Relaxed surfaces of Mn (P4132)

Miller indices refer to the conventional cell with roughly a = 6.3 Å. A slab's termination, or an adsorbate's site, needn't be the most stable one. Unless it was free, the lattice is the bulk crystal's, which may come from another functional.

A (221) slab (Mn100, net moment 1.9 μB), relaxed in r2SCAN with the first 37 atoms held:
100
Lattice="9.3352 0 0 4.6022 13.9152 0 0 0 24.9428" pbc="T T F"
Mn 2.946 6.53 10.436
Mn 2.435 1.289 10.457
Mn 10.524 8.684 10.479
Mn 7.874 12.667 10.497
Mn 7.86 8.157 10.647
Mn 6.367 10.429 10.55
Mn 7.656 0.381 10.713
Mn 6.756 2.896 10.734
Mn 7.073 5.594 10.684
Mn 10.578 12.096 10.666
Mn 9.427 2.091 10.753
Mn 3.893 9.019 10.971
Mn 9.744 6.206 11.208
Mn 4.219 2.659 11.537
Mn 5.4 13.494 11.714
Mn 8.844 10.418 11.833
Mn 5.102 6.839 12.177
Mn 8.64 4.053 12.401
Mn 11.398 10.174 12.582
Mn 4.73 10.96 12.605
Mn 12.281 12.704 12.634
Mn 5.922 0.944 12.678
Mn 1.765 2.689 12.749
Mn 3.271 4.927 12.696
Mn 11.77 7.464 12.655
Mn 3.258 0.416 12.845
Mn 5.976 4.356 12.865
Mn 7.656 6.556 12.911
Mn 6.756 9.071 12.932
Mn 7.073 11.769 12.883
Mn 9.427 8.265 12.951
Mn 8.626 1.279 13.169
Mn 9.744 12.381 13.406
Mn 4.219 8.834 13.735
Mn 10.133 5.753 13.912
Mn 4.241 2.678 14.032
Mn 5.102 13.014 14.375
Mn 8.869 4.267 7.074
Mn 4.239 11.951 7.342
Mn 5.477 1.471 7.46
Mn 9.686 8.321 7.777
Mn 3.812 5.464 8.048
Mn 3.021 0.408 8.122
Mn 9.431 12.529 8.138
Mn 6.99 8.951 8.203
Mn 6.731 11.714 8.171
Mn 1.282 2.604 8.311
Mn 6.408 4.176 8.318
Mn 7.874 6.474 8.386
Mn 2.923 8.057 8.357
Mn 7.991 2.015 8.475
Mn 11.389 10.62 8.514
Mn 11.75 13.457 8.454
Mn 10.56 5.924 8.552
Mn 4.683 9.882 8.668
Mn 0.476 0.029 8.978
Mn 3.988 2.831 8.989
Mn 8.856 10.352 9.302
Mn 5.381 7.273 9.453
Mn 8.856 4.262 9.628
Mn 5.099 0.62 10.017
Mn 13.244 11.823 10.182
Mn 2.066 4.013 10.409
Mn 4.739 4.796 10.424
Mn 8.63 10.25 14.632
Mn 6.795 2.437 14.722
Mn 9.477 3.237 14.826
Mn 11.746 13.614 14.845
Mn 7.654 4.973 14.882
Mn 5.91 7.113 14.879
Mn 12.562 11.104 14.906
Mn 11.111 8.843 14.97
Mn 5.945 10.576 15.01
Mn 4.816 0.536 15.102
Mn 2.492 4.053 15.089
Mn 3.262 6.572 15.099
Mn 7.603 12.751 15.14
Mn 2.166 1.313 15.165
Mn 8.62 7.466 15.29
Mn 5.231 4.645 15.758
Mn 8.87 1.104 15.951
Mn 4.235 8.912 16.195
Mn 10.019 11.969 16.218
Mn 9.84 5.273 16.599
Mn 4.075 2.581 16.789
Mn 6.742 8.708 16.82
Mn 6.414 1.121 17.05
Mn 7.868 3.433 17.019
Mn 9.402 9.151 17.025
Mn 7.595 11.141 17.146
Mn 5.752 13.395 17.099
Mn 7.248 6.148 17.167
Mn 1.4 2.597 17.268
Mn 11.699 10.297 17.308
Mn 12.476 12.83 17.253
Mn 2.986 4.948 17.415
Mn 11.519 7.519 17.371
Mn 8.447 13.879 17.443
Mn 4.782 6.859 17.469
Mn 5.016 10.844 17.702

A (310) slab (Mn100), relaxed in r2SCAN with the first 36 atoms held:
100
Lattice="6.5546 0 0 0 20.9907 0 0 0 24.5939" pbc="T T F"
Mn 0.364 12.031 10.367
Mn 2.472 10.315 10.467
Mn 2.893 13.072 10.482
Mn 2.038 18.324 10.496
Mn 1.286 2.171 10.664
Mn 4.082 20.201 10.667
Mn 2.913 15.709 10.913
Mn 1.24 8.069 11.227
Mn 4.517 5.41 11.291
Mn 6.191 18.76 11.605
Mn 4.563 11.308 11.854
Mn 0.805 14.268 11.851
Mn 6.17 0.407 12.036
Mn 5.315 16.145 12.022
Mn 5.75 3.164 12.051
Mn 3.641 1.447 12.151
Mn 5.269 7.93 12.221
Mn 0.385 10.163 12.279
Mn 3.662 17.991 12.315
Mn 0.364 5.716 12.443
Mn 1.992 20.224 12.373
Mn 2.472 4 12.543
Mn 2.893 6.757 12.558
Mn 2.038 12.009 12.572
Mn 4.082 13.886 12.743
Mn 1.286 16.847 12.74
Mn 2.913 9.394 12.989
Mn 1.24 1.754 13.303
Mn 4.517 20.086 13.367
Mn 6.191 12.445 13.681
Mn 4.563 4.993 13.93
Mn 0.805 7.953 13.927
Mn 5.315 9.831 14.098
Mn 6.17 15.083 14.111
Mn 5.75 17.84 14.127
Mn 3.641 16.123 14.227
Mn 4.639 18.053 7.144
Mn 6.323 10.355 7.555
Mn 0.619 5.794 7.697
Mn 4.635 2.85 7.759
Mn 5.328 7.825 7.785
Mn 6.138 13.014 7.789
Mn 5.794 15.808 7.859
Mn 0.505 1.627 8.031
Mn 3.591 9.684 8.114
Mn 3.697 14.171 8.099
Mn 5.199 20.578 8.074
Mn 2.02 11.899 8.248
Mn 2.412 16.701 8.299
Mn 1.969 3.647 8.381
Mn 0.342 18.379 8.42
Mn 2.781 19.496 8.365
Mn 4.047 5.574 8.546
Mn 1.374 8.335 8.635
Mn 2.866 1.047 8.994
Mn 1.283 14.402 9.095
Mn 4.552 11.727 9.213
Mn 6.151 4.049 9.543
Mn 4.518 17.637 9.744
Mn 0.755 20.587 9.816
Mn 5.302 1.443 9.896
Mn 6.166 6.698 9.937
Mn 5.765 9.462 9.958
Mn 3.687 7.772 10.104
Mn 5.294 14.258 10.142
Mn 0.381 16.475 10.192
Mn 3.651 3.344 10.25
Mn 1.994 5.561 10.258
Mn 5.271 1.602 14.336
Mn 0.374 3.82 14.344
Mn 3.658 11.679 14.402
Mn 2.016 13.896 14.452
Mn 0.41 20.382 14.489
Mn 2.488 18.692 14.636
Mn 2.888 0.466 14.657
Mn 2.025 5.721 14.698
Mn 4.032 7.567 14.778
Mn 1.241 10.518 14.849
Mn 2.874 3.114 15.05
Mn 1.275 16.428 15.381
Mn 4.561 13.753 15.499
Mn 6.143 6.117 15.6
Mn 0.771 1.59 16.048
Mn 4.651 19.821 15.959
Mn 5.246 3.516 16.213
Mn 6.059 8.658 16.229
Mn 3.62 9.776 16.174
Mn 5.689 11.453 16.295
Mn 5.298 16.255 16.346
Mn 1.922 7.576 16.52
Mn 0.42 13.984 16.495
Mn 0.314 18.47 16.48
Mn 3.783 5.536 16.562
Mn 2.517 12.347 16.735
Mn 1.359 4.313 16.835
Mn 2.86 15.14 16.805
Mn 2.051 20.329 16.809
Mn 3.893 1.371 16.897
Mn 3.046 17.799 17.038
Mn 1.362 10.101 17.449

A (210) slab (Mn80), relaxed in r2SCAN with the first 30 atoms held:
80
Lattice="6.5546 0 0 0 14.8221 0 0 0 25.7801" pbc="T T F"
Mn 5.315 2.651 10.859
Mn 3.662 4.52 10.89
Mn 0.805 0.769 10.952
Mn 1.24 9.365 11.202
Mn 4.563 12.66 11.37
Mn 1.286 3.446 11.471
Mn 4.517 6.741 11.638
Mn 4.082 0.516 11.889
Mn 0.385 11.587 11.95
Mn 2.038 13.455 11.982
Mn 5.269 9.367 12.206
Mn 5.75 4.624 12.705
Mn 0.364 7.206 12.735
Mn 2.893 8.253 12.704
Mn 2.913 10.925 12.761
Mn 3.641 2.938 13.045
Mn 6.191 14.042 13.019
Mn 6.17 1.892 13.076
Mn 2.472 5.521 13.075
Mn 1.992 0.778 13.574
Mn 5.315 11.512 13.798
Mn 3.662 13.38 13.83
Mn 0.805 9.629 13.892
Mn 1.24 3.403 14.142
Mn 4.563 6.698 14.309
Mn 1.286 12.307 14.411
Mn 4.517 0.78 14.578
Mn 4.082 9.376 14.828
Mn 0.385 5.625 14.89
Mn 2.038 7.493 14.921
Mn 2.304 3.015 7.134
Mn 6.09 13.779 7.081
Mn 3.826 0.585 7.428
Mn 6.476 11.13 7.351
Mn 2.156 12.933 7.587
Mn 5.391 8.611 7.81
Mn 3.618 10.548 7.854
Mn 0.869 6.501 7.981
Mn 1.296 0.582 8.136
Mn 4.524 3.683 8.435
Mn 1.425 9.178 8.621
Mn 4.58 12.74 8.705
Mn 3.94 6.488 8.864
Mn 0.356 2.721 8.999
Mn 1.987 4.55 9.105
Mn 5.329 0.483 9.376
Mn 0.438 13.169 9.702
Mn 2.895 2.056 9.843
Mn 5.764 10.57 9.764
Mn 2.915 14.265 9.799
Mn 2.45 11.49 10.037
Mn 6.13 5.157 10.075
Mn 6.156 7.795 10.078
Mn 3.698 8.913 10.111
Mn 1.976 6.762 10.618
Mn 5.253 3.382 15.162
Mn 0.422 1.232 15.669
Mn 2.878 2.35 15.701
Mn 2.853 4.988 15.706
Mn 5.727 13.477 15.744
Mn 6.172 8.088 15.936
Mn 6.193 10.702 15.981
Mn 2.489 14.398 16.017
Mn 3.716 11.798 16.078
Mn 2.052 9.663 16.403
Mn 5.264 5.594 16.675
Mn 3.634 7.424 16.781
Mn 0.663 3.656 16.915
Mn 1.304 12.228 17.075
Mn 4.704 0.971 17.157
Mn 1.247 6.461 17.346
Mn 4.573 9.563 17.643
Mn 4.145 3.645 17.799
Mn 0.341 14.419 17.926
Mn 2.116 1.533 17.97
Mn 5.434 12.033 18.194
Mn 0.549 9.558 18.352
Mn 3.202 13.838 18.427
Mn 5.581 7.131 18.646
Mn 2.812 11.189 18.699

A (221) slab (Mn100, net moment 1.1 μB), relaxed in r2SCAN with the first 39 atoms held:
100
Lattice="9.3352 0 0 4.6022 13.9152 0 0 0 24.9284" pbc="T T F"
Mn 0.409 0.031 10.568
Mn 8.821 10.399 10.897
Mn 5.4 7.319 11.074
Mn 8.844 4.243 11.193
Mn 5.102 0.664 11.537
Mn 3.907 11.793 11.761
Mn 2.062 3.999 11.942
Mn 2.435 1.289 12.015
Mn 4.73 4.785 11.966
Mn 2.946 6.53 11.994
Mn 10.524 8.684 12.038
Mn 6.367 10.429 12.109
Mn 7.874 12.667 12.056
Mn 7.073 5.594 12.243
Mn 7.86 8.157 12.205
Mn 10.578 12.096 12.225
Mn 7.656 0.381 12.271
Mn 9.427 2.091 12.311
Mn 6.756 2.896 12.292
Mn 3.893 9.019 12.529
Mn 9.744 6.206 12.766
Mn 4.219 2.659 13.095
Mn 5.4 13.494 13.272
Mn 8.844 10.418 13.392
Mn 5.102 6.839 13.735
Mn 8.64 4.053 13.96
Mn 11.398 10.174 14.14
Mn 5.922 0.944 14.236
Mn 11.77 7.464 14.213
Mn 4.73 10.96 14.164
Mn 12.281 12.704 14.193
Mn 1.765 2.689 14.307
Mn 3.271 4.927 14.254
Mn 3.258 0.416 14.404
Mn 5.976 4.356 14.423
Mn 7.073 11.769 14.441
Mn 7.656 6.556 14.47
Mn 9.427 8.265 14.51
Mn 6.756 9.071 14.491
Mn 9.717 2.132 7.123
Mn 7.574 8.064 7.427
Mn 6.969 2.794 7.539
Mn 6.716 5.546 7.539
Mn 9.45 6.313 7.534
Mn 8.435 13.198 7.472
Mn 5.874 10.356 7.648
Mn 2.622 7.09 7.71
Mn 11.001 12.174 7.742
Mn 7.957 0.368 7.821
Mn 2.898 1.858 7.776
Mn 2.028 4.356 7.909
Mn 12.399 9.768 7.899
Mn 5.844 13.587 7.858
Mn 4.624 3.812 7.954
Mn 8.764 10.547 8.2
Mn 5.105 7.827 8.397
Mn 8.825 4.134 8.66
Mn 5.401 1.119 8.799
Mn 4.108 12.01 8.952
Mn 9.809 8.317 9.277
Mn 3.948 5.618 9.6
Mn 6.716 11.735 9.704
Mn 2.947 0.358 9.801
Mn 1.156 2.486 9.847
Mn 7.916 6.487 9.831
Mn 7.107 9.01 9.784
Mn 9.35 12.55 9.807
Mn 6.392 4.282 9.912
Mn 10.62 5.846 9.991
Mn 2.941 8.091 10.031
Mn 11.315 10.642 10.047
Mn 7.792 1.997 10.059
Mn 4.711 9.852 10.127
Mn 11.676 13.341 10.074
Mn 3.884 2.845 10.279
Mn 8.661 1.247 14.775
Mn 9.739 12.379 14.967
Mn 4.194 8.884 15.276
Mn 4.26 2.703 15.584
Mn 10.069 5.849 15.577
Mn 5.109 12.927 15.962
Mn 8.601 10.306 16.091
Mn 6.816 2.433 16.313
Mn 9.459 3.209 16.276
Mn 5.814 7.169 16.37
Mn 12.615 11.104 16.415
Mn 11.735 13.615 16.442
Mn 7.617 4.989 16.504
Mn 3.202 6.705 16.536
Mn 10.975 8.937 16.463
Mn 6.043 10.325 16.605
Mn 2.115 1.364 16.694
Mn 2.42 4.149 16.655
Mn 4.787 0.547 16.787
Mn 8.449 7.705 16.847
Mn 7.579 12.667 16.751
Mn 5.035 4.661 17.071
Mn 8.963 0.961 17.577
Mn 10.161 11.656 17.585
Mn 4.079 8.911 17.778

A (110) slab (Mn60, net moment 1.2 μB), relaxed in r2SCAN with the first 22 atoms held:
60
Lattice="6.5546 0 0 0 9.3352 0 0 0 27.8311" pbc="T T F"
Mn 0.805 3.359 11.357
Mn 5.75 7.57 11.807
Mn 2.472 8.538 11.875
Mn 4.082 3.413 12.325
Mn 4.563 0.709 12.676
Mn 3.641 6.077 12.66
Mn 2.038 1.656 13.007
Mn 6.17 5.094 13.019
Mn 1.24 6.864 13.555
Mn 0.385 9.208 13.565
Mn 6.191 2.54 13.806
Mn 1.992 4.193 13.843
Mn 5.269 7.182 14.507
Mn 2.913 8.835 14.543
Mn 3.662 2.167 14.784
Mn 4.517 4.511 14.795
Mn 5.315 0.383 15.342
Mn 2.893 6.281 15.33
Mn 1.286 1.331 15.673
Mn 0.364 5.298 15.689
Mn 0.805 7.961 16.024
Mn 5.75 2.837 16.474
Mn 5.708 2.976 7.132
Mn 2.598 3.895 7.257
Mn 4.056 8.086 7.707
Mn 3.687 1.416 8.028
Mn 4.596 5.379 8.114
Mn 2.032 6.309 8.25
Mn 6.192 0.428 8.254
Mn 1.286 2.226 8.831
Mn 0.372 4.553 8.885
Mn 6.201 7.247 9.102
Mn 1.995 8.878 9.191
Mn 5.268 2.579 9.832
Mn 2.896 4.233 9.926
Mn 3.652 6.883 10.122
Mn 4.54 9.232 10.121
Mn 2.906 1.687 10.661
Mn 5.319 5.103 10.702
Mn 0.374 0.686 10.986
Mn 1.279 6.078 10.974
Mn 2.474 3.814 16.555
Mn 4.077 8.021 16.974
Mn 3.633 1.337 17.364
Mn 4.548 5.295 17.362
Mn 6.204 0.356 17.664
Mn 2.019 6.301 17.674
Mn 1.265 2.147 18.23
Mn 0.354 4.519 18.251
Mn 6.152 7.175 18.421
Mn 2.002 8.743 18.588
Mn 5.291 2.467 19.184
Mn 2.862 4.182 19.271
Mn 3.744 6.828 19.42
Mn 4.607 9.163 19.487
Mn 2.933 1.682 20.122
Mn 5.207 4.965 20.176
Mn 0.465 0.454 20.294
Mn 1.318 6.219 20.257
Mn 0.779 3.27 20.665
